Relaxed surfaces of PbTm2S4 (Pnma)

Miller indices refer to the conventional cell with roughly a = 12.0 Å, b = 3.9 Å, c = 14.2 Å. A slab's termination, or an adsorbate's site, needn't be the most stable one. Unless it was free, the lattice is the bulk crystal's, which may come from another functional.

A (100) slab (4 Pb, 16 S and 8 Tm atoms), relaxed in r2SCAN:
28
Lattice="3.9179 0 0 0 14.2318 0 0 0 26.6988" pbc="T T F"
Pb 2.938 2.611 7.919
S 0.979 4.647 7.939
S 0.979 0.313 8.84
S 2.938 8.166 9.24
Tm 2.938 5.628 9.634
Tm 2.938 12.872 9.61
S 0.979 11.232 10.153
S 2.938 3.012 10.636
Tm 0.979 8.636 10.898
Tm 0.979 1.403 11.41
S 0.979 6.008 11.42
S 2.938 13.865 11.958
S 2.938 9.484 12.796
Pb 0.979 11.75 13.136
Pb 2.938 4.634 13.563
S 0.979 2.368 13.903
S 0.979 6.749 14.741
Tm 2.938 8.519 15.288
S 2.938 13.124 15.279
Tm 2.938 1.52 15.801
S 0.979 10.128 16.063
S 2.938 4.116 16.546
Tm 0.979 5.757 17.089
Tm 0.979 12.744 17.065
S 0.979 1.05 17.459
S 2.938 7.429 17.859
Pb 0.979 9.727 18.78
S 2.938 11.763 18.76

A (001) slab (4 Pb, 16 S and 8 Tm atoms), relaxed in r2SCAN:
28
Lattice="3.9179 0 0 0 11.9471 0 0 0 28.4759" pbc="T T F"
S 0.979 5.917 7.611
S 2.938 2.445 8.375
Pb 0.979 8.407 8.615
Tm 2.938 4.957 9.072
Tm 0.979 0.952 9.272
S 2.938 11.01 9.453
S 2.938 7.469 10.366
S 0.979 4.491 11.045
S 0.979 1.03 11.849
Tm 2.938 11.134 12.135
Tm 0.979 6.902 12.229
Pb 2.938 3.321 12.884
S 0.979 9.465 13.007
S 2.938 6.125 13.772
S 2.938 0.152 14.704
S 0.979 3.491 15.469
Pb 2.938 9.294 15.592
Tm 0.979 0.929 16.247
Tm 2.938 5.16 16.341
S 0.979 7.003 16.627
S 0.979 10.465 17.431
S 2.938 1.495 18.11
S 2.938 5.036 19.023
Tm 0.979 6.925 19.204
Tm 2.938 10.931 19.404
Pb 0.979 2.434 19.861
S 2.938 8.418 20.101
S 0.979 11.891 20.865

A (112) slab (16 Pb, 64 S and 32 Tm atoms), relaxed in r2SCAN with the first 42 atoms held:
112
Lattice="12.5731 0 0 2.4417 16.0618 0 0 0 28.4297" pbc="T T F"
Pb 3.493 2.963 11.919
S 9.531 3.057 11.876
Tm 11.927 1.841 12.126
S 1.733 0.561 12.337
Tm 13.42 9.95 12.268
Tm 6.251 6.48 12.452
Tm 7.744 14.349 12.468
Tm 7.271 1.713 12.663
Tm 8.764 9.582 12.679
S 13.282 15.501 12.794
Tm 1.595 6.111 12.863
Tm 3.088 14.221 13.005
Pb 11.522 13.099 13.213
S 5.484 13.004 13.255
S 4.979 0.678 13.6
S 6.369 4.086 13.57
S 8.63 7.036 13.624
Pb 4.625 10.052 13.719
S 14.322 12.049 13.7
S 11.16 10.07 13.821
S 11.876 5.932 14.247
S 1.918 8.404 14.182
S 2.634 4.266 14.608
S 12.045 2.287 14.73
Pb 9.169 4.284 14.71
S 5.164 7.3 14.806
S 8.815 13.658 14.83
S 7.425 10.25 14.86
Pb 2.272 1.237 15.217
S 8.31 1.332 15.174
Tm 10.706 0.115 15.425
Tm 12.199 8.225 15.567
S 2.954 14.897 15.635
Tm 5.03 4.754 15.751
Tm 6.523 12.623 15.767
Tm 7.543 7.856 15.977
Tm 8.492 16.049 15.961
S 12.061 13.775 16.093
Tm 12.947 4.386 16.162
Tm 14.44 12.496 16.304
Pb 10.301 11.373 16.511
S 4.263 11.279 16.554
S 1.595 9.633 7.752
S 1.785 5.864 8.01
S 5.087 7.684 8.028
S 8.635 1.133 8.149
Pb 12.283 7.543 8.109
S 7.523 10.81 8.213
S 10.154 13.798 8.286
S 10.759 4.831 8.704
Pb 4.931 5.088 8.862
Tm 0.615 3.679 9.013
S 2.92 2.365 9.085
Tm 7.268 8.417 9.259
Tm 1.914 11.619 9.339
Tm 8.99 15.99 9.257
Tm 2.876 7.944 9.35
Tm 9.77 11.461 9.37
S 12.109 1.281 9.495
Tm 8.652 3.363 9.499
Pb 12.281 15.165 9.48
Tm 1.873 0.099 9.825
S 6.698 14.836 9.984
S 7.47 5.8 10.068
S 3.17 13.767 10.142
S 9.754 8.816 10.209
Pb 6.037 12.015 10.244
S 6.247 2.386 10.311
S 12.262 11.713 10.57
S 13.068 7.659 10.894
S 3.149 10.106 10.939
Pb 10.529 6.143 11.196
S 3.852 6.043 11.266
S 0.666 4.05 11.53
S 10.082 15.377 11.545
S 6.349 9.048 11.571
S 8.635 12.009 11.59
S 5.159 2.327 16.84
S 7.445 5.288 16.859
S 13.127 10.286 16.9
S 6.153 15.021 16.884
Pb 3.264 8.193 17.233
S 9.942 8.293 17.163
S 10.645 4.23 17.491
S 13.299 6.677 17.535
S 1.532 2.623 17.86
S 7.547 11.95 18.119
Pb 7.756 2.321 18.185
S 4.04 5.52 18.221
S 10.624 0.57 18.287
S 6.324 8.536 18.362
S 9.538 15.562 18.446
Tm 11.921 14.237 18.605
Tm 5.142 10.973 18.93
S 14.258 13.055 18.935
Pb 3.955 15.233 18.949
Tm 11.88 2.717 19.091
Tm 4.024 2.875 19.059
Tm 10.918 6.392 19.079
Tm 6.526 5.92 19.171
Tm 7.245 14.408 19.172
S 10.874 11.971 19.345
Tm 13.179 10.657 19.417
Pb 8.863 9.248 19.568
S 3.035 9.505 19.726
S 3.64 0.538 20.144
S 6.271 3.526 20.216
Pb 1.511 6.793 20.321
S 5.159 13.203 20.281
S 8.707 6.652 20.401
S 12.009 8.472 20.42
S 12.199 4.703 20.677

A (012) slab (12 Pb, 48 S and 24 Tm atoms), relaxed in r2SCAN:
84
Lattice="11.9471 0 0 0 16.2463 0 0 0 26.6384" pbc="T T F"
S 6.82 0.531 7.777
S 6.369 13.238 7.851
S 4.508 9.893 8.337
Pb 8.514 14.575 8.523
S 2.538 6.469 8.684
Tm 6.866 10.905 9.018
Pb 2.451 3.824 9.174
S 10.911 7.792 9.243
Tm 4.888 7.472 9.266
Tm 5.285 15.201 9.29
Tm 6.624 2.523 9.379
S 9.393 11.725 9.442
S 11.725 4.08 9.542
S 7.417 8.343 9.702
S 5.789 4.974 9.775
S 1.498 0.743 10.124
Pb 9.101 6.099 10.246
Tm 0.755 6.464 10.601
S 3.493 13.735 10.571
S 4.926 1.21 10.673
Tm 10.955 9.951 10.695
Pb 3.45 10.699 10.734
Tm 11.162 1.823 10.804
S 8.532 2.302 11.026
S 7.092 14.734 11.118
Tm 1.061 14.661 11.217
S 6.108 11.27 11.434
S 10.523 15.522 11.621
S 0.216 12.202 11.746
S 4.446 7.939 11.754
S 2.551 4.558 11.957
S 0.974 8.697 12.015
Pb 9.335 12.872 12.07
Tm 6.915 8.9 12.29
Tm 5.072 5.391 12.401
Tm 6.878 0.742 12.553
Pb 2.757 1.524 12.603
S 10.982 5.775 12.658
S 9.42 9.698 12.748
Tm 5.214 13.47 12.709
S 7.545 6.362 12.95
S 11.83 2.222 13.227
S 5.856 3.067 13.412
S 1.571 15.173 13.689
Tm 11.187 8.065 13.929
S 3.446 11.837 13.89
Pb 8.73 3.765 14.036
S 5.008 15.76 13.98
Tm 0.905 4.547 14.086
Tm 11.046 16.144 14.237
Tm 0.941 12.635 14.349
Pb 3.362 8.663 14.568
S 6.947 12.838 14.623
S 8.524 0.73 14.682
S 6.189 9.333 14.892
S 10.42 13.596 14.885
S 4.549 6.013 15.018
S 0.134 10.265 15.204
Tm 7.035 6.874 15.421
S 1.118 6.801 15.52
S 2.558 2.986 15.613
Tm 5.188 3.465 15.834
Pb 9.423 10.836 15.905
Tm 4.981 11.584 15.943
S 10.899 4.079 15.965
Tm 6.728 15.071 16.038
S 9.467 7.8 16.068
Pb 3.128 15.436 16.393
S 7.472 4.546 16.514
S 11.763 0.314 16.864
S 1.443 13.192 16.937
S 5.752 1.209 17.097
S 3.419 9.81 17.196
Tm 0.65 2.765 17.259
Tm 11.259 6.335 17.349
S 4.937 13.743 17.395
Tm 10.861 14.063 17.372
Pb 8.425 1.464 17.464
Tm 0.893 10.63 17.621
S 8.512 15.066 17.955
Pb 2.54 6.96 18.116
S 10.482 11.642 18.302
S 0.395 8.297 18.787
S 0.846 4.758 18.861

A (210) slab (16 Pb, 64 S and 32 Tm atoms), relaxed in r2SCAN with the first 44 atoms held:
112
Lattice="14.2318 0 0 0 14.2875 0 0 0 28.4142" pbc="T T F"
Pb 11.906 3.88 11.9
Pb 9.441 11.024 11.9
Tm 1.563 7.083 12.142
Tm 5.553 14.227 12.142
Tm 8.543 6.844 12.299
S 13.151 6.799 12.329
S 8.196 13.942 12.329
Tm 12.805 13.987 12.299
Tm 1.427 2.449 12.839
S 6.035 2.494 12.809
S 1.08 9.638 12.809
Tm 5.689 9.593 12.839
Tm 8.679 2.209 12.996
Tm 12.669 9.353 12.996
Pb 4.79 5.413 13.238
Pb 2.326 12.556 13.238
S 11.202 1.415 13.517
S 10.146 8.559 13.517
S 9.505 4.735 13.682
S 11.842 11.879 13.682
S 0.391 0.355 14.212
S 13.841 3.942 14.202
S 6.725 7.499 14.212
S 7.507 11.086 14.202
S 2.389 6.706 14.732
S 4.727 13.85 14.732
S 3.03 2.882 14.897
S 4.086 10.026 14.897
Pb 11.906 6.028 15.176
Pb 9.441 13.172 15.176
Tm 5.553 2.088 15.418
Tm 1.563 9.232 15.418
S 8.196 1.804 15.605
Tm 12.805 1.849 15.575
S 13.151 8.947 15.605
Tm 8.543 8.992 15.575
Tm 1.427 4.598 16.115
S 6.035 4.643 16.085
Tm 5.689 11.741 16.115
S 1.08 11.786 16.085
Tm 8.679 4.358 16.272
Tm 12.669 11.502 16.272
Pb 2.326 0.418 16.514
Pb 4.79 7.561 16.514
S 7.497 6.622 7.662
S 13.85 13.766 7.662
S 2.127 2.416 8.302
S 3.942 5.444 8.269
S 4.989 9.56 8.302
S 3.174 12.588 8.269
Pb 12.406 1.554 8.675
Pb 8.941 8.698 8.675
S 13.06 4.713 8.924
S 8.288 11.857 8.924
Tm 1.471 4.886 9.018
Tm 5.645 12.03 9.018
Tm 8.47 4.859 9.26
Tm 12.878 12.003 9.26
Tm 1.633 0.07 9.355
Tm 5.483 7.213 9.355
S 6.044 0.344 9.514
S 1.071 7.488 9.514
Pb 4.334 3.094 9.663
Pb 2.782 10.238 9.663
Tm 12.781 7.121 9.834
Tm 8.567 14.265 9.834
S 9.376 2.555 10.222
S 10.148 6.492 10.193
S 11.972 9.699 10.222
S 11.2 13.636 10.193
S 13.828 1.797 10.955
S 6.728 5.372 10.986
S 7.52 8.941 10.955
S 0.388 12.516 10.986
S 2.346 4.552 11.503
S 4.77 11.696 11.503
S 2.996 0.654 11.632
S 4.12 7.798 11.632
S 11.236 3.643 16.782
S 10.111 10.787 16.782
S 9.462 6.889 16.911
S 11.886 14.033 16.911
S 13.844 6.069 17.428
S 7.504 13.213 17.428
S 0.404 2.5 17.46
S 6.712 9.644 17.46
S 4.856 1.742 18.192
S 3.032 4.949 18.221
S 2.26 8.886 18.192
S 4.084 12.092 18.221
Tm 5.665 4.32 18.58
Tm 1.451 11.464 18.58
Pb 9.898 1.203 18.751
Pb 11.449 8.347 18.751
S 8.187 3.953 18.9
S 13.16 11.097 18.9
Tm 12.599 4.228 19.059
Tm 8.749 11.371 19.059
Tm 1.354 6.582 19.154
Tm 5.762 13.726 19.154
Tm 8.587 6.555 19.397
Tm 12.76 13.699 19.397
S 5.944 6.728 19.49
S 1.172 13.872 19.49
Pb 1.825 2.744 19.739
Pb 5.29 9.887 19.739
S 12.105 1.882 20.112
S 11.058 5.997 20.145
S 9.243 9.025 20.112
S 10.29 13.141 20.145
S 0.381 4.819 20.752
S 6.735 11.963 20.752

A (212) slab (16 Pb, 64 S and 32 Tm atoms), relaxed in r2SCAN with the first 47 atoms held:
112
Lattice="14.2875 0 0 4.2974 15.6676 0 0 0 28.766" pbc="T T F"
Tm 16.376 9.76 11.901
S 11.086 7.477 12.188
S 16.791 15.315 12.179
Pb 14.705 13.15 12.255
Pb 3.88 2.518 12.439
S 1.793 0.353 12.515
S 7.499 8.191 12.506
Tm 2.209 5.908 12.794
S 13.85 10.224 12.87
S 10.026 10.875 12.988
Tm 4.598 13.799 12.993
S 11.786 14.102 13.165
S 17.17 11.834 13.429
Pb 11.024 4.757 13.47
Tm 6.844 5.74 13.484
S 13.942 6.067 13.602
Tm 9.232 13.384 13.57
S 9.73 1.951 13.823
S 6.706 12.347 13.847
Tm 7.204 0.913 14.101
S 2.494 8.231 14.069
S 13.554 2.464 14.241
Tm 9.593 8.558 14.187
Pb 5.413 9.541 14.2
S 4.65 0.196 14.505
Tm 11.839 0.498 14.677
S 6.41 3.423 14.683
S 2.586 4.074 14.801
Tm 14.227 8.39 14.877
S 8.937 6.107 15.164
Pb 12.556 11.78 15.231
S 14.643 13.945 15.155
Pb 1.731 1.148 15.415
S 5.35 6.821 15.482
S 18.23 14.65 15.491
Tm 14.348 4.538 15.77
S 11.701 8.854 15.846
S 7.877 9.505 15.963
Tm 16.736 12.429 15.969
S 9.638 12.732 16.141
Pb 8.875 3.387 16.446
S 15.021 10.464 16.405
Tm 4.695 4.37 16.459
Tm 7.083 12.014 16.545
S 11.794 4.697 16.578
S 7.581 0.581 16.799
S 4.558 10.977 16.823
S 3.942 9.312 7.618
S 3.57 5.129 8.146
Tm 2.16 3.143 8.955
S 6.732 6.906 9.022
S 0.447 1.14 9.146
Tm 4.132 7.483 9.329
Tm 4.07 11.125 9.297
Pb 5.891 4.407 9.433
S 9.741 9.501 9.518
Pb 16.449 14.584 9.482
S 4.033 1.66 9.638
S 15.983 11.794 9.991
S 13.939 15.635 9.981
S 12.483 12.279 10.152
Tm 6.78 15.291 10.182
S 5.19 13.254 10.325
Tm 8.814 7.262 10.544
S 15.912 7.46 10.651
Tm 11.523 14.576 10.676
Pb 13.415 5.965 10.88
S 8.917 13.799 10.858
S 11.846 3.404 10.976
Pb 7.993 10.983 11.021
S 1.279 3.927 11.233
S 4.595 9.474 11.151
Tm 11.688 10.114 11.188
Tm 9.393 2.258 11.267
S 6.892 1.497 11.536
Tm 13.916 1.883 11.607
S 8.608 4.803 11.614
S 4.691 5.364 11.836
S 14.599 6.857 17.067
Tm 9.457 15.141 17.097
Tm 7.436 7.22 17.235
S 11.127 1.209 17.374
Pb 3.147 8.226 17.383
S 6.769 14.52 17.417
Tm 13.946 14.609 17.527
S 4.298 2.015 17.672
S 14.845 2.788 17.755
Tm 11.918 7.036 17.978
Pb 10.006 10.211 18.108
S 12.521 12.524 18.096
S 6.832 4.714 18.199
Tm 12.451 3.204 18.484
S 3.135 5.347 18.46
S 16.004 13.245 18.465
S 9.508 7.577 18.758
Tm 14.561 11.009 18.827
Pb 4.153 15.025 18.903
S 5.667 8.094 19.149
S 7.519 11.422 19.127
Tm 4.898 10.709 19.386
Tm 2.653 2.788 19.485
S 12.949 8.991 19.548
Pb 6.221 1.802 19.671
S 16.731 9.645 19.707
S 9.706 14.879 19.746
Tm 5.179 5.632 19.883
Tm 7.246 14.019 19.918
S 12.572 5.291 19.96
Pb 14.722 7.091 19.96
S 1.752 0.642 20.571
S 4.833 13.027 20.565
S 4.557 3.468 21.19

A (211) slab (16 Pb, 64 S and 32 Tm atoms), relaxed in r2SCAN with the first 56 atoms held:
112
Lattice="14.2875 0 0 2.1487 14.604 0 0 0 30.0407" pbc="T T F"
Tm 2.209 5.875 11.916
Pb 3.88 2.484 12.26
Tm 6.844 5.851 12.626
Pb 5.413 9.718 12.553
S 14.643 14.224 12.59
S 13.942 6.195 12.675
S 2.494 8.409 12.691
Tm 9.593 8.753 12.74
S 1.793 0.38 12.775
Pb 11.024 4.886 12.813
Pb 12.556 12.12 13.106
Tm 14.227 8.729 13.45
S 9.73 2.211 13.73
Tm 2.449 12.906 13.696
S 9.638 13.238 13.803
S 13.554 2.798 14.035
Tm 7.204 1.251 14.214
S 8.937 6.553 14.196
S 6.41 3.827 14.272
S 2.586 4.488 14.255
S 11.701 9.381 14.304
S 7.877 10.042 14.286
Tm 7.083 12.618 14.345
S 5.35 7.316 14.362
S 15.021 11.071 14.523
S 4.65 0.632 14.756
S 4.558 11.658 14.828
Tm 11.839 0.963 14.862
Tm 14.348 5.14 15.109
Pb 1.731 1.749 15.453
Pb 3.264 8.983 15.746
Tm 4.695 5.116 15.818
S 12.494 13.489 15.783
S 11.794 5.46 15.867
S 14.633 7.674 15.884
Tm 7.444 8.018 15.933
Pb 8.875 4.151 16.005
S 16.081 14.249 15.968
Pb 10.408 11.385 16.299
Tm 12.078 7.994 16.642
S 7.581 1.476 16.923
Tm 14.588 12.171 16.889
S 7.489 12.503 16.995
S 11.405 2.063 17.228
Tm 5.056 0.517 17.406
S 14.725 3.753 17.447
S 6.788 5.818 17.389
S 4.261 3.092 17.465
S 9.553 8.646 17.496
S 5.729 9.307 17.479
Tm 4.935 11.883 17.537
S 3.202 6.581 17.555
S 12.872 10.336 17.716
S 4.65 14.501 17.948
S 2.409 10.923 18.021
Tm 9.69 0.228 18.055
S 3.636 4.272 7.599
S 6.766 6.09 7.944
S 9.728 8.669 7.986
Tm 2.169 2.441 8.738
Tm 4.295 6.631 8.823
Pb 5.961 3.652 8.86
S 0.41 0.495 9.307
S 4.632 9.212 9.33
Pb 7.643 10.082 9.302
Tm 8.832 6.63 9.437
S 1.796 6.986 9.485
S 4.022 1 9.575
Tm 11.559 9.285 9.721
Pb 14.685 13.139 10.103
Tm 2.224 9.367 10.353
S 11.728 13.969 10.476
S 11.768 2.948 10.637
Tm 4.572 13.808 10.624
S 13.878 10.141 10.793
S 1.505 3.523 10.901
S 8.532 4.518 10.965
S 4.759 5.234 11.032
S 10.991 7.237 11.013
S 9.963 10.786 10.986
S 7.477 8.075 11.149
Tm 9.463 1.923 11.183
S 2.813 11.902 11.172
Tm 9.282 13.439 11.298
S 6.726 12.431 11.526
S 6.848 1.382 11.574
Tm 13.885 1.835 11.602
Tm 12.123 4.448 18.172
Tm 2.611 4.319 18.935
S 10.439 12.812 18.898
Pb 6.718 3.667 19.105
S 12.511 6.871 19.05
S 13.872 13.523 19.143
Pb 13.923 0.571 19.166
S 9.704 4.646 19.162
Tm 5.166 7.435 19.305
Pb 15.278 8.564 19.381
Tm 9.936 7.269 19.724
Pb 8.27 10.326 19.768
Tm 12.332 11.308 20.005
S 5.336 0.863 20.21
S 5.376 11.838 20.176
Tm 5.051 14.406 20.443
S 4.676 5.034 20.528
S 7.485 7.821 20.506
Tm 2.81 11.203 20.626
S 1.978 2.454 20.726
S 3.377 8.635 20.778
S 10.621 9.561 20.937
S 14.59 10.484 21.122
S 2.641 13.783 21.286
Pb 4.311 2.766 21.917

A (311) slab (16 Pb, 64 S and 32 Tm atoms), relaxed in r2SCAN with the first 51 atoms held:
112
Lattice="14.7612 0 0 -3.1196 16.4666 0 0 0 28.64" pbc="T T F"
Tm 4.054 12.413 12
S -2.716 15.536 12.071
Pb 12.779 0.893 12.236
S 6.977 7.445 12.221
S 3.999 15.085 12.246
S 13.46 4.021 12.328
S 3.679 5.901 12.435
Tm 12.474 6.517 12.387
S 11.158 8.925 12.404
S 2.564 2.343 12.586
Tm 1.247 4.751 12.602
S 10.042 5.367 12.555
S 0.262 7.247 12.662
S 6.603 12.649 12.744
S 6.744 3.823 12.768
Pb 0.942 10.374 12.754
S -1.443 12.199 12.919
Tm 6.548 15.321 12.989
Pb 8.323 9.976 13.131
S 9.944 1.564 13.324
Tm 4.705 8.049 13.586
Tm 11.046 13.53 13.594
S 0.582 15.241 13.602
Tm 1.636 0.337 14.136
Tm 7.977 5.818 14.144
S 8.98 15.093 14.128
S 2.737 12.303 14.406
Pb 4.359 3.891 14.599
Tm 3.014 15.013 14.741
S 14.124 1.668 14.811
S 6.079 1.218 14.986
Pb 11.739 3.493 14.976
S 5.938 10.045 14.962
S 12.42 6.62 15.068
Tm 11.434 9.116 15.128
S 10.118 11.524 15.144
S 2.639 8.5 15.175
S 1.524 4.942 15.326
Tm 0.207 7.35 15.343
S 9.002 7.966 15.295
S -0.778 9.846 15.402
S 5.704 6.422 15.509
Pb -0.098 12.974 15.494
S 5.563 15.249 15.484
Tm 8.628 1.454 15.73
S -2.483 14.798 15.659
Pb 7.283 12.576 15.872
S 8.904 4.164 16.065
S 2.661 1.374 16.342
Tm 3.665 10.649 16.327
Tm 10.006 16.129 16.335
S 2.693 9.914 8.127
Pb 10.356 4.651 8.165
Tm 0.688 11.298 9.025
S 4.916 7.228 9.077
S -1.514 12.786 9.252
Tm 5.074 9.855 9.431
S 14.424 1.384 9.484
S 8.053 4.935 9.521
S 4.658 3.105 9.638
S 12.143 6.149 9.584
S 5.112 12.481 9.562
S 10.957 2.604 9.727
Pb 10.681 15.11 9.652
Tm 13.412 3.821 9.828
Pb 2.348 7.687 9.754
S 0.248 16.28 9.837
S 1.161 4.61 9.905
S 7.717 10.059 9.922
Tm 2.2 2.189 9.965
S -0.45 9.504 10.334
Tm 7.553 12.654 10.403
Pb 9.106 7.442 10.486
S 8.065 15.348 10.588
Tm 5.631 5.286 10.703
Tm 12.236 10.982 10.951
S 1.615 12.593 10.984
Tm -0.429 14.23 11.261
Pb 5.12 1.09 11.445
Tm 9.061 3.34 11.422
S 10.086 12.417 11.388
S 3.753 9.708 11.73
S 11.08 1.29 16.774
Tm 0.483 2.851 16.763
Tm 7.063 8.424 16.956
Pb 3.505 6.278 17.156
Tm 5.196 1.301 17.337
S 1.641 15.041 17.429
S 13.224 4.336 17.467
S 4.907 12.662 17.583
Tm 10.416 11.83 17.709
S 9.143 14.061 17.728
S 11.362 9.288 17.838
S 4.972 3.855 17.915
Pb 10.362 6.158 17.904
Tm -0.958 10.028 17.906
S 1.574 11.259 18.018
Pb -1.405 15.452 18.062
S 7.597 1.388 18.242
S 0.485 7.809 18.221
S 7.975 10.638 18.233
S -1.83 12.506 18.297
Tm 7.657 4.007 18.371
S 4.647 9.024 18.379
S 14.277 1.006 18.466
Tm 12.037 2.544 18.725
S 7.786 6.641 18.709
Tm 2.875 13.257 18.947
Tm 5.735 11.122 19.427
S 10.058 3.952 19.621
Pb 2.217 9.231 19.705
S 3.925 12.087 20.945
